Relaxed structures from a DFT study of EtI adsorbed on bare RuO2(110)

They can include metastable forms and reference structures, such as a clean host or a free molecule. Learned potentials proposed many of the starting structures, and made any amorphous part.

A slab (C2H5IO72Ru36, net moment 10.3 μB), relaxed in r2SCAN+rVV10 with the first 36 atoms held:
116
Lattice="11.253 0 0 -4.1649 10.4539 0 0 0 30" pbc="T T F"
O 0 0 5
O 8.683 1.742 5
O 6.114 3.484 5
O 3.544 5.227 5
O 0.975 6.969 5
O -1.594 8.711 5
O 2.367 0.725 6.229
Ru 4.341 0.871 6.229
Ru 9.967 0.871 6.229
O 6.316 1.017 6.229
O -0.202 2.467 6.229
Ru 1.772 2.613 6.229
Ru 7.398 2.613 6.229
O 3.747 2.759 6.229
O 8.481 4.21 6.229
Ru -0.797 4.356 6.229
Ru 4.829 4.356 6.229
O 1.177 4.501 6.229
O 5.911 5.952 6.229
Ru 2.26 6.098 6.229
Ru 7.886 6.098 6.229
O -1.392 6.244 6.229
O 3.342 7.694 6.229
Ru -0.31 7.84 6.229
Ru 5.316 7.84 6.229
O 7.29 7.986 6.229
O 0.773 9.436 6.229
Ru -2.879 9.582 6.229
Ru 2.747 9.582 6.229
O 4.721 9.728 6.229
O 0 0 7.457
O 8.683 1.742 7.457
O 6.114 3.484 7.457
O 3.544 5.227 7.457
O 0.975 6.969 7.457
O -1.594 8.711 7.457
O 4.347 0.869 8.107
O 1.774 2.614 8.1
O -0.797 4.356 8.1
O 7.887 6.098 8.099
O 5.313 7.843 8.104
O 2.746 9.584 8.108
Ru 3.06 1.74 9.324
Ru 0.488 3.484 9.322
Ru -2.082 5.228 9.325
Ru 6.601 6.969 9.319
Ru 4.022 8.718 9.338
Ru 1.469 10.448 9.344
Ru 0.001 0 9.413
O 1.975 0.146 9.374
O 6.711 1.596 9.385
Ru 8.685 1.743 9.416
O -0.594 1.888 9.376
O 4.14 3.338 9.378
Ru 6.114 3.485 9.416
O 8.089 3.631 9.379
O 1.571 5.08 9.378
Ru 3.545 5.227 9.415
O 5.519 5.373 9.375
O -0.999 6.824 9.382
Ru 0.976 6.968 9.416
O 2.949 7.115 9.379
O 7.684 8.566 9.375
Ru -1.595 8.712 9.414
O 0.38 8.856 9.383
O 5.113 10.309 9.382
O 4.338 0.869 10.567
O 1.772 2.613 10.559
O -0.797 4.355 10.564
O 7.886 6.098 10.564
O 5.316 7.84 10.553
O 2.746 9.577 10.598
O 0.007 0 11.34
O 8.694 1.747 11.34
O 6.113 3.493 11.341
O 3.548 5.228 11.342
O 0.98 6.965 11.341
O -1.602 8.716 11.339
Ru 4.34 0.875 12.426
Ru 1.768 2.62 12.409
Ru -0.796 4.358 12.415
Ru 7.89 6.097 12.414
Ru 5.326 7.834 12.401
Ru 2.754 9.584 12.509
O 2.372 0.752 12.608
O 6.304 1.011 12.554
O -0.19 2.489 12.618
Ru 7.396 2.61 12.646
O 3.726 2.749 12.597
O 8.495 4.228 12.622
O 1.165 4.489 12.621
O 5.928 5.967 12.621
O -1.401 6.228 12.608
O 3.374 7.7 12.591
Ru -0.307 7.846 12.634
O 7.282 7.967 12.619
O 0.776 9.459 12.588
O 4.736 9.701 12.595
Ru 9.975 0.868 12.655
Ru 4.827 4.354 12.665
Ru 2.272 6.103 12.66
Ru -2.881 9.588 12.664
O 0.008 0.004 13.787
O 8.686 1.736 13.763
O 6.103 3.47 13.777
O 3.546 5.221 13.786
O 0.986 6.985 13.765
O -1.597 8.719 13.774
H 4.821 1.154 14.498
H 0.314 9.002 15.116
H 3.269 0.649 15.269
I 2.862 9.667 15.311
C 4.352 0.711 15.397
C 0.734 9.796 15.722
H 4.583 1.45 16.166
H 0.651 9.545 16.776

A slab (C2H5IO72Ru36, net moment 10.3 μB), relaxed in r2SCAN+rVV10 with the first 36 atoms held:
116
Lattice="11.253 0 0 -4.1649 10.4539 0 0 0 30" pbc="T T F"
O 0 0 5
O 8.683 1.742 5
O 6.114 3.484 5
O 3.544 5.227 5
O 0.975 6.969 5
O -1.594 8.711 5
O 2.367 0.725 6.229
Ru 4.341 0.871 6.229
Ru 9.967 0.871 6.229
O 6.316 1.017 6.229
O -0.202 2.467 6.229
Ru 1.772 2.613 6.229
Ru 7.398 2.613 6.229
O 3.747 2.759 6.229
O 8.481 4.21 6.229
Ru -0.797 4.356 6.229
Ru 4.829 4.356 6.229
O 1.177 4.501 6.229
O 5.911 5.952 6.229
Ru 2.26 6.098 6.229
Ru 7.886 6.098 6.229
O -1.392 6.244 6.229
O 3.342 7.694 6.229
Ru -0.31 7.84 6.229
Ru 5.316 7.84 6.229
O 7.29 7.986 6.229
O 0.773 9.436 6.229
Ru -2.879 9.582 6.229
Ru 2.747 9.582 6.229
O 4.721 9.728 6.229
O 0 0 7.457
O 8.683 1.742 7.457
O 6.114 3.484 7.457
O 3.544 5.227 7.457
O 0.975 6.969 7.457
O -1.594 8.711 7.457
O 4.342 0.872 8.1
O 1.773 2.613 8.099
O -0.801 4.359 8.104
O 7.885 6.099 8.108
O 5.321 7.838 8.107
O 2.748 9.583 8.1
Ru 5.627 0 9.322
Ru 3.057 1.743 9.325
Ru 0.487 3.485 9.319
Ru 9.161 5.234 9.338
Ru 6.609 6.964 9.344
Ru 4.035 8.709 9.324
Ru 0.001 0.001 9.415
O 1.975 0.147 9.379
O 6.71 1.595 9.378
Ru 8.684 1.743 9.415
O -0.595 1.889 9.375
O 4.14 3.339 9.381
Ru 6.115 3.484 9.416
O 8.088 3.631 9.379
O 1.57 5.081 9.375
Ru 3.544 5.228 9.414
O 5.519 5.372 9.383
O -1 6.824 9.382
Ru 0.975 6.969 9.413
O 2.949 7.115 9.374
O 7.685 8.565 9.385
Ru -1.593 8.712 9.416
O 0.381 8.857 9.377
O 5.115 10.308 9.378
O 4.342 0.871 10.564
O 1.772 2.614 10.564
O -0.798 4.356 10.553
O 7.886 6.093 10.598
O 5.313 7.838 10.566
O 2.746 9.582 10.559
O -0.001 0.008 11.341
O 8.687 1.743 11.342
O 6.119 3.481 11.341
O 3.537 5.232 11.34
O 0.981 6.969 11.34
O -1.585 8.716 11.34
Ru 4.343 0.874 12.415
Ru 1.776 2.613 12.415
Ru -0.788 4.35 12.402
Ru 5.314 7.845 12.425
Ru 2.742 9.59 12.409
Ru 7.893 6.1 12.51
O 2.382 0.744 12.622
O 6.304 1.004 12.621
O -0.186 2.483 12.62
O 3.738 2.744 12.609
O 8.513 4.216 12.591
Ru 4.832 4.362 12.635
O 1.168 4.483 12.619
O 5.914 5.975 12.589
O -1.379 6.216 12.596
O 3.347 7.721 12.609
O 7.278 7.981 12.556
O 0.785 9.459 12.618
Ru -2.883 9.579 12.647
O 4.7 9.719 12.598
Ru 9.966 0.87 12.665
Ru 7.411 2.619 12.66
Ru 2.258 6.104 12.664
Ru -0.304 7.838 12.655
O 8.686 1.738 13.786
O 6.125 3.501 13.766
O 3.542 5.235 13.775
O 0.982 6.973 13.787
O -1.593 8.705 13.763
O 7.077 10.44 13.777
H 5.779 8.119 14.513
H 5.454 5.518 15.125
I 8.004 6.18 15.311
H 4.245 7.62 15.313
C 5.331 7.679 15.422
C 5.879 6.308 15.733
H 5.579 8.415 16.188
H 5.803 6.05 16.787

A slab (C2H5IO72Ru36, net moment 10.3 μB), relaxed in r2SCAN+rVV10 with the first 36 atoms held:
116
Lattice="11.253 0 0 -4.1649 10.4539 0 0 0 30" pbc="T T F"
O 0 0 5
O 8.683 1.742 5
O 6.114 3.484 5
O 3.544 5.227 5
O 0.975 6.969 5
O -1.594 8.711 5
O 2.367 0.725 6.229
Ru 4.341 0.871 6.229
Ru 9.967 0.871 6.229
O 6.316 1.017 6.229
O -0.202 2.467 6.229
Ru 1.772 2.613 6.229
Ru 7.398 2.613 6.229
O 3.747 2.759 6.229
O 8.481 4.21 6.229
Ru -0.797 4.356 6.229
Ru 4.829 4.356 6.229
O 1.177 4.501 6.229
O 5.911 5.952 6.229
Ru 2.26 6.098 6.229
Ru 7.886 6.098 6.229
O -1.392 6.244 6.229
O 3.342 7.694 6.229
Ru -0.31 7.84 6.229
Ru 5.316 7.84 6.229
O 7.29 7.986 6.229
O 0.773 9.436 6.229
Ru -2.879 9.582 6.229
Ru 2.747 9.582 6.229
O 4.721 9.728 6.229
O 0 0 7.457
O 8.683 1.742 7.457
O 6.114 3.484 7.457
O 3.544 5.227 7.457
O 0.975 6.969 7.457
O -1.594 8.711 7.457
O 4.344 0.871 8.108
O 1.777 2.612 8.104
O -0.797 4.357 8.099
O 7.887 6.099 8.1
O 5.317 7.842 8.1
O 2.744 9.587 8.107
Ru 5.62 0.005 9.344
Ru 3.068 1.736 9.338
Ru 0.489 3.485 9.319
Ru -2.081 5.228 9.325
Ru 6.602 6.97 9.322
Ru 4.029 8.714 9.324
Ru 0.001 0.001 9.414
O 1.976 0.146 9.379
O 6.709 1.598 9.385
Ru 8.685 1.743 9.416
O -0.594 1.889 9.375
O 4.142 3.339 9.382
Ru 6.115 3.487 9.416
O 8.09 3.632 9.379
O 1.571 5.082 9.375
Ru 3.545 5.228 9.413
O 5.519 5.375 9.376
O -0.998 6.824 9.382
Ru 0.977 6.97 9.414
O 2.95 7.116 9.374
O 7.683 8.567 9.378
Ru -1.595 8.713 9.416
O 0.379 8.858 9.383
O 5.114 10.309 9.378
O 4.338 0.87 10.598
O 1.774 2.614 10.553
O -0.796 4.357 10.564
O 7.887 6.099 10.564
O 5.317 7.84 10.559
O 2.747 9.579 10.566
O 0.002 0.005 11.342
O 8.694 1.746 11.341
O 6.116 3.498 11.34
O 3.544 5.234 11.34
O 0.983 6.966 11.34
O -1.599 8.716 11.341
Ru 1.765 2.621 12.402
Ru -0.798 4.361 12.415
Ru 7.89 6.101 12.415
Ru 5.326 7.84 12.409
Ru 2.754 9.584 12.426
Ru 4.343 0.88 12.509
O 2.363 0.759 12.592
O 6.317 1.005 12.553
O -0.192 2.49 12.621
Ru 7.398 2.611 12.646
O 3.718 2.764 12.595
O 8.495 4.231 12.622
O 1.165 4.488 12.619
O 5.929 5.973 12.618
O -1.402 6.232 12.608
O 3.367 7.71 12.608
Ru -0.304 7.846 12.635
O 7.285 7.972 12.621
O 0.794 9.45 12.588
O 4.722 9.707 12.596
Ru 9.97 0.87 12.664
Ru 4.826 4.362 12.655
Ru 2.267 6.101 12.664
Ru -2.878 9.598 12.661
O 11.249 0.002 13.786
O 8.677 1.728 13.776
O 6.109 3.486 13.763
O 3.547 5.237 13.787
O 0.985 6.972 13.775
O -1.582 8.729 13.766
H 2.845 10.139 14.497
H 0.558 8.851 15.117
I 4.381 1.009 15.311
H 2.96 8.518 15.28
C 2.61 9.546 15.401
C 1.136 9.54 15.723
H 3.206 10.043 16.167
H 0.933 9.371 16.778

A slab (C2H5IO72Ru36, net moment 10.3 μB), relaxed in r2SCAN+rVV10 with the first 36 atoms held:
116
Lattice="11.253 0 0 -4.1649 10.4539 0 0 0 30" pbc="T T F"
O 0 0 5
O 8.683 1.742 5
O 6.114 3.484 5
O 3.544 5.227 5
O 0.975 6.969 5
O -1.594 8.711 5
O 2.367 0.725 6.229
Ru 4.341 0.871 6.229
Ru 9.967 0.871 6.229
O 6.316 1.017 6.229
O -0.202 2.467 6.229
Ru 1.772 2.613 6.229
Ru 7.398 2.613 6.229
O 3.747 2.759 6.229
O 8.481 4.21 6.229
Ru -0.797 4.356 6.229
Ru 4.829 4.356 6.229
O 1.177 4.501 6.229
O 5.911 5.952 6.229
Ru 2.26 6.098 6.229
Ru 7.886 6.098 6.229
O -1.392 6.244 6.229
O 3.342 7.694 6.229
Ru -0.31 7.84 6.229
Ru 5.316 7.84 6.229
O 7.29 7.986 6.229
O 0.773 9.436 6.229
Ru -2.879 9.582 6.229
Ru 2.747 9.582 6.229
O 4.721 9.728 6.229
O 0 0 7.457
O 8.683 1.742 7.457
O 6.114 3.484 7.457
O 3.544 5.227 7.457
O 0.975 6.969 7.457
O -1.594 8.711 7.457
O 4.344 0.873 8.099
O 1.773 2.616 8.101
O -0.8 4.36 8.107
O 7.889 6.099 8.108
O 5.321 7.84 8.103
O 2.748 9.585 8.099
Ru 5.628 0.002 9.325
Ru 3.059 1.743 9.321
Ru 0.485 3.489 9.325
Ru 9.165 5.233 9.342
Ru 6.612 6.964 9.336
Ru 4.033 8.713 9.318
Ru 0.002 0.002 9.415
O 1.976 0.148 9.375
O 6.711 1.598 9.382
Ru 8.685 1.744 9.416
O -0.594 1.889 9.374
O 4.14 3.341 9.38
Ru 6.115 3.486 9.416
O 8.088 3.632 9.38
O 1.571 5.083 9.379
Ru 3.546 5.229 9.413
O 5.521 5.373 9.377
O -0.999 6.825 9.386
Ru 0.977 6.971 9.415
O 2.95 7.118 9.373
O 7.686 8.567 9.383
Ru -1.593 8.714 9.416
O 0.381 8.86 9.378
O 5.115 10.31 9.378
O 4.343 0.871 10.565
O 1.773 2.61 10.556
O -0.799 4.35 10.568
O 7.884 6.101 10.593
O 5.317 7.841 10.552
O 2.748 9.584 10.565
O 0.004 0.011 11.343
O 8.693 1.745 11.343
O 6.114 3.49 11.341
O 3.549 5.239 11.339
O 0.987 6.979 11.34
O -1.59 8.726 11.342
Ru 4.348 0.874 12.416
Ru 1.785 2.612 12.404
Ru -0.788 4.363 12.429
Ru 5.311 7.855 12.4
Ru 2.748 9.593 12.415
Ru 7.886 6.106 12.503
O 2.387 0.744 12.628
O 6.309 1.008 12.618
O -0.173 2.489 12.614
Ru 7.409 2.627 12.649
O 3.741 2.744 12.611
O 8.504 4.225 12.574
O 1.189 4.482 12.567
O 5.902 5.989 12.599
O -1.394 6.235 12.562
O 3.354 7.723 12.629
Ru -0.31 7.84 12.645
O 7.264 7.989 12.578
O 0.788 9.459 12.626
O 4.711 9.723 12.615
Ru 9.978 0.882 12.667
Ru 4.83 4.366 12.654
Ru 2.266 6.1 12.657
Ru -2.885 9.584 12.66
O 0.002 0.008 13.786
O 8.699 1.761 13.781
O 6.116 3.495 13.764
O 3.539 5.225 13.781
O 0.967 6.951 13.778
O -1.603 8.695 13.772
H -0.228 4.895 14.383
H -1.483 3.74 15.064
C -0.794 4.561 15.27
I 7.753 6.066 15.277
H -0.942 6.709 15.635
H -0.01 4.175 15.928
C -1.439 5.778 15.897
H -1.542 5.691 16.976

A slab (C2H5IO72Ru36, net moment 5.6 μB), relaxed in rev-vdW-DF2 with the first 36 atoms held:
116
Lattice="11.316 0 0 -4.1882 10.5124 0 0 0 30.168" pbc="T T F"
O 0 0 5.028
O 8.732 1.752 5.028
O 6.148 3.503 5.028
O 3.564 5.256 5.028
O 0.981 7.008 5.028
O -1.603 8.76 5.028
O 2.38 0.729 6.264
Ru 4.365 0.876 6.264
Ru 10.023 0.876 6.264
O 6.351 1.023 6.264
O -0.203 2.481 6.264
Ru 1.782 2.628 6.264
Ru 7.439 2.628 6.264
O 3.768 2.775 6.264
O 8.528 4.234 6.264
Ru -0.802 4.38 6.264
Ru 4.856 4.38 6.264
O 1.184 4.526 6.264
O 5.944 5.985 6.264
Ru 2.273 6.132 6.264
Ru 7.93 6.132 6.264
O -1.4 6.279 6.264
O 3.361 7.737 6.264
Ru -0.312 7.884 6.264
Ru 5.346 7.884 6.264
O 7.331 8.031 6.264
O 0.777 9.489 6.264
Ru -2.895 9.636 6.264
Ru 2.762 9.636 6.264
O 4.747 9.783 6.264
O 0 0 7.499
O 8.732 1.752 7.499
O 6.148 3.503 7.499
O 3.564 5.256 7.499
O 0.981 7.008 7.499
O -1.603 8.76 7.499
O 4.372 0.875 8.162
O 1.784 2.63 8.157
O -0.801 4.382 8.156
O 7.932 6.133 8.156
O 5.344 7.889 8.16
O 2.762 9.639 8.163
O 1.982 0.141 9.424
O 6.754 1.613 9.434
Ru 3.077 1.752 9.37
O -0.602 1.893 9.427
O 4.169 3.366 9.429
Ru 0.491 3.506 9.37
O 8.13 3.645 9.429
O 1.586 5.118 9.43
Ru -2.093 5.258 9.372
O 5.546 5.397 9.425
O -0.999 6.871 9.432
Ru 6.64 7.009 9.368
O 2.961 7.15 9.429
O 7.733 8.623 9.427
Ru 4.046 8.768 9.382
O 0.378 8.9 9.431
O 5.148 10.376 9.432
Ru 1.478 10.508 9.386
Ru 0.002 0.002 9.455
Ru 8.734 1.754 9.456
Ru 6.149 3.506 9.455
Ru 3.566 5.258 9.457
Ru 0.982 7.009 9.456
Ru -1.603 8.762 9.455
O 4.364 0.876 10.599
O 1.782 2.63 10.595
O -0.801 4.381 10.598
O 7.932 6.134 10.599
O 5.347 7.886 10.589
O 2.763 9.633 10.63
O 0.006 0.005 11.388
O 8.741 1.757 11.389
O 6.15 3.513 11.388
O 3.571 5.262 11.39
O 0.99 7.009 11.388
O -1.606 8.768 11.388
Ru 4.367 0.883 12.482
Ru 1.782 2.638 12.47
Ru -0.799 4.386 12.473
Ru 7.936 6.135 12.476
Ru 5.356 7.883 12.462
O 2.393 0.762 12.625
O 6.34 1.016 12.588
O -0.185 2.512 12.628
O 3.749 2.762 12.611
O 8.548 4.259 12.63
O 1.17 4.513 12.626
O 5.965 6.01 12.63
O -1.409 6.262 12.618
O 3.395 7.757 12.621
O 7.322 8.012 12.626
O 0.785 9.518 12.617
Ru 2.77 9.643 12.568
O 4.759 9.756 12.62
Ru 10.033 0.876 12.692
Ru 7.438 2.629 12.687
Ru 4.859 4.38 12.7
Ru 2.283 6.143 12.696
Ru -0.308 7.894 12.677
Ru -2.891 9.643 12.7
O 0.011 0.01 13.805
O 8.735 1.752 13.782
O 6.145 3.497 13.805
O 3.564 5.251 13.797
O 0.991 7.029 13.792
O -1.602 8.764 13.805
H 4.784 1.164 14.55
H 0.302 9.084 15.186
I 2.878 9.732 15.348
H 3.292 0.703 15.465
C 4.392 0.74 15.505
C 0.746 9.873 15.798
H 4.706 1.489 16.245
H 0.684 9.607 16.859

A slab (C2H5IO72Ru36, net moment 7.9 μB), relaxed in vdW-DF2 with the first 36 atoms held:
116
Lattice="11.6063 0 0 -4.2956 10.7821 0 0 0 30.942" pbc="T T F"
O 0 0 5.157
O 8.956 1.797 5.157
O 6.306 3.593 5.157
O 3.655 5.391 5.157
O 1.006 7.188 5.157
O -1.644 8.985 5.157
O 2.441 0.748 6.425
Ru 4.477 0.898 6.425
Ru 10.28 0.898 6.425
O 6.514 1.049 6.425
O -0.208 2.545 6.425
Ru 1.828 2.695 6.425
Ru 7.63 2.695 6.425
O 3.865 2.846 6.425
O 8.747 4.342 6.425
Ru -0.822 4.493 6.425
Ru 4.981 4.493 6.425
O 1.214 4.642 6.425
O 6.097 6.139 6.425
Ru 2.331 6.29 6.425
Ru 8.134 6.29 6.425
O -1.436 6.44 6.425
O 3.447 7.936 6.425
Ru -0.32 8.086 6.425
Ru 5.483 8.086 6.425
O 7.519 8.237 6.425
O 0.797 9.732 6.425
Ru -2.969 9.883 6.425
Ru 2.833 9.883 6.425
O 4.869 10.034 6.425
O 0 0 7.691
O 8.956 1.797 7.691
O 6.306 3.593 7.691
O 3.655 5.391 7.691
O 1.006 7.188 7.691
O -1.644 8.985 7.691
O 4.482 0.896 8.371
O 1.828 2.696 8.366
O -0.823 4.493 8.367
O 8.134 6.289 8.366
O 5.48 8.089 8.37
O 2.833 9.884 8.374
Ru 3.154 1.796 9.614
Ru 0.502 3.594 9.617
Ru -2.147 5.392 9.619
Ru 6.809 7.188 9.614
Ru 4.149 8.992 9.63
Ru 1.517 10.775 9.631
Ru 0.001 0 9.699
O 2.034 0.147 9.668
O 6.925 1.65 9.676
Ru 8.957 1.797 9.701
O -0.616 1.943 9.672
O 4.273 3.448 9.67
Ru 6.306 3.594 9.7
O 8.339 3.74 9.674
O 1.623 5.245 9.672
Ru 3.656 5.391 9.7
O 5.69 5.537 9.669
O -1.028 7.043 9.674
Ru 1.006 7.187 9.7
O 3.038 7.335 9.674
O 7.928 8.839 9.669
Ru -1.646 8.986 9.699
O 0.389 9.13 9.676
O 5.277 10.637 9.675
O 4.477 0.898 10.876
O 1.827 2.696 10.882
O -0.822 4.493 10.883
O 8.134 6.29 10.885
O 5.483 8.087 10.875
O 2.833 9.88 10.915
O 0.005 -0.001 11.679
O 8.96 1.797 11.679
O 6.304 3.599 11.68
O 3.658 5.39 11.679
O 1.009 7.186 11.679
O -1.651 8.988 11.678
Ru 4.476 0.9 12.793
Ru 1.825 2.7 12.8
Ru -0.822 4.494 12.801
Ru 8.136 6.288 12.804
Ru 5.489 8.082 12.789
O 6.491 1.039 12.941
Ru 2.836 9.886 12.897
O 2.455 0.777 12.97
Ru 10.288 0.895 13.027
O -0.191 2.571 12.969
Ru 7.625 2.693 13.022
O 3.843 2.824 12.965
O 8.764 4.364 12.97
Ru 4.98 4.492 13.043
O 1.198 4.622 12.973
O 6.114 6.163 12.974
Ru 2.341 6.293 13.031
O -1.45 6.418 12.964
O 3.48 7.949 12.96
Ru -0.321 8.09 13.01
O 7.503 8.211 12.977
O 0.799 9.76 12.957
Ru -2.97 9.886 13.044
O 4.877 10.001 12.965
O 8.958 1.79 14.138
O 1.014 7.202 14.143
O 0.011 0.004 14.171
O 6.299 3.593 14.161
O 3.656 5.383 14.168
O -1.648 8.99 14.164
H 4.61 0.935 15.165
H 0.389 9.189 15.731
I 2.981 9.969 15.819
C 4.468 0.548 16.184
H 3.39 0.468 16.356
C 0.802 9.96 16.369
H 4.888 1.298 16.855
H 0.82 9.635 17.405
